Relaxed surfaces of Hf4GaInC2 (Pmma)

Miller indices refer to the conventional cell with roughly a = 14.4 Å, b = 3.3 Å, c = 5.7 Å. A slab's termination, or an adsorbate's site, needn't be the most stable one. Unless it was free, the lattice is the bulk crystal's, which may come from another functional.

A (100) slab (4 C, 2 Ga, 8 Hf and 2 In atoms), relaxed in r2SCAN with the first 6 atoms held:
16
Lattice="3.2962 0 0 0 5.7058 0 0 0 27.0478" pbc="T T F"
C 0 0 11.102
C 1.648 2.853 11.102
Hf 0 1.911 12.318
Hf 1.648 4.746 12.345
In 1.648 0.975 14.703
Ga 0 3.784 14.703
In 1.648 4.771 7.397
Ga 0 1.874 7.648
Hf 1.648 0.95 9.847
Hf 0 3.807 9.849
Hf 0 1.91 17.09
Hf 1.648 4.733 17.054
C 1.648 2.851 18.313
C 0 5.697 18.291
Hf 1.648 0.936 19.549
Hf 0 3.81 19.555

A (001) slab (8 C, 4 Ga, 16 Hf and 4 In atoms), relaxed in r2SCAN with the first 16 atoms held:
32
Lattice="3.2962 0 0 0 14.4062 0 0 0 27.3587" pbc="T T F"
In 1.648 3.602 11.256
Hf 1.648 8.446 11.272
Hf 1.648 13.163 11.272
C 0 0 12.231
C 0 7.203 12.231
Hf 1.648 1.243 13.19
Hf 1.648 5.96 13.19
In 1.648 10.805 13.206
Hf 0 8.42 14.142
Hf 0 13.19 14.142
Ga 0 3.602 14.153
C 1.648 0 15.084
C 1.648 7.203 15.084
Hf 0 1.217 16.026
Hf 0 5.986 16.026
Ga 0 10.805 16.015
In 1.648 10.805 7.572
Hf 0 8.439 8.549
Hf 0 13.17 8.549
C 1.648 0.018 9.319
C 1.648 7.185 9.319
Hf 0 1.192 10.349
Hf 0 6.011 10.349
Ga 0 10.805 10.267
In 1.648 3.602 16.907
Hf 1.648 8.465 16.943
Hf 1.648 13.144 16.943
C 0 7.266 17.986
C 0 14.343 17.986
Hf 1.648 1.218 18.757
Hf 1.648 5.985 18.757
Ga 0 3.602 19.438

A (011) slab (16 C, 8 Ga, 32 Hf and 8 In atoms), relaxed in r2SCAN:
64
Lattice="6.5895 0 0 0 14.4062 0 0 0 27.3919" pbc="T T F"
In 3.3 10.805 7.505
Ga 6.559 10.805 8.066
Hf 1.638 8.425 8.572
Hf 4.934 8.486 8.627
Hf 4.934 13.123 8.627
Hf 1.638 13.184 8.572
C 6.582 0.022 9.349
C 6.582 7.181 9.349
C 3.285 7.215 9.404
C 3.285 14.394 9.404
Hf 1.63 1.196 10.411
Hf 4.946 1.193 10.391
Hf 1.63 6.007 10.411
Hf 4.946 6.01 10.391
In 1.73 10.805 10.398
Ga 4.884 10.805 10.395
In 3.319 3.602 11.245
Ga 6.54 3.602 11.3
Hf 6.577 8.474 11.328
Hf 6.577 13.136 11.328
Hf 3.304 8.482 11.362
Hf 3.304 13.128 11.362
C 1.64 7.222 12.278
C 4.941 7.214 12.273
C 1.64 14.388 12.278
C 4.941 14.395 12.273
Hf 3.297 1.208 13.204
Hf 6.578 1.23 13.194
Hf 3.297 5.995 13.204
Hf 6.578 5.973 13.194
In 6.558 10.805 13.293
Ga 3.298 10.805 13.376
Ga 4.928 3.602 14.016
In 1.668 3.602 14.099
Hf 1.649 8.433 14.198
Hf 4.93 8.411 14.188
Hf 1.649 13.176 14.198
Hf 4.93 13.199 14.188
C 3.285 0.011 15.119
C 6.586 0.019 15.114
C 3.285 7.192 15.119
C 6.586 7.184 15.114
Hf 4.922 1.279 16.03
Hf 4.922 5.925 16.03
Hf 1.65 1.271 16.064
Hf 1.65 5.932 16.064
Ga 1.686 10.805 16.092
In 4.907 10.805 16.147
Ga 3.342 3.602 16.997
In 6.496 3.602 16.994
Hf 0.007 8.399 16.981
Hf 3.28 8.396 17.001
Hf 0.007 13.21 16.981
Hf 3.28 13.213 17.001
C 4.941 0.012 17.988
C 1.644 7.225 18.043
C 4.941 7.191 17.988
C 1.644 14.385 18.043
Hf 6.588 1.222 18.82
Hf 3.292 1.283 18.765
Hf 3.292 5.92 18.765
Hf 6.588 5.981 18.82
Ga 1.667 3.602 19.326
In 4.927 3.602 19.887

A (101) slab (8 C, 4 Ga, 16 Hf and 4 In atoms), relaxed in r2SCAN with the first 14 atoms held:
32
Lattice="3.2962 0 0 0 15.495 0 0 0 25.6312" pbc="T T F"
Hf 0 1.673 11.048
In 1.648 14.606 11.057
C 1.648 3.152 11.477
C 0 10.899 11.477
Hf 0 4.63 11.905
In 1.648 7.192 11.897
Hf 1.648 10.097 12.826
Hf 0 12.734 12.805
Ga 0 0.146 13.668
Hf 1.648 2.693 13.695
C 0 4.202 14.129
C 1.648 11.95 14.129
Hf 1.648 5.711 14.563
Ga 0 8.258 14.59
Hf 0 10.991 7.667
Hf 1.648 0.669 8.486
Ga 0 13.732 8.498
C 1.648 10.015 8.664
C 0 2.134 8.753
Hf 1.648 3.63 9.291
Ga 0 6.192 9.48
Hf 0 9.124 10.022
Hf 1.648 11.783 10.165
Hf 1.648 13.772 15.444
Hf 0 11.091 15.451
In 1.648 1.148 16.328
Hf 0 3.783 16.323
C 1.648 5.263 16.834
C 0 12.96 16.85
Hf 0 6.712 17.075
In 1.648 9.208 17.347
Hf 1.648 12.131 17.934
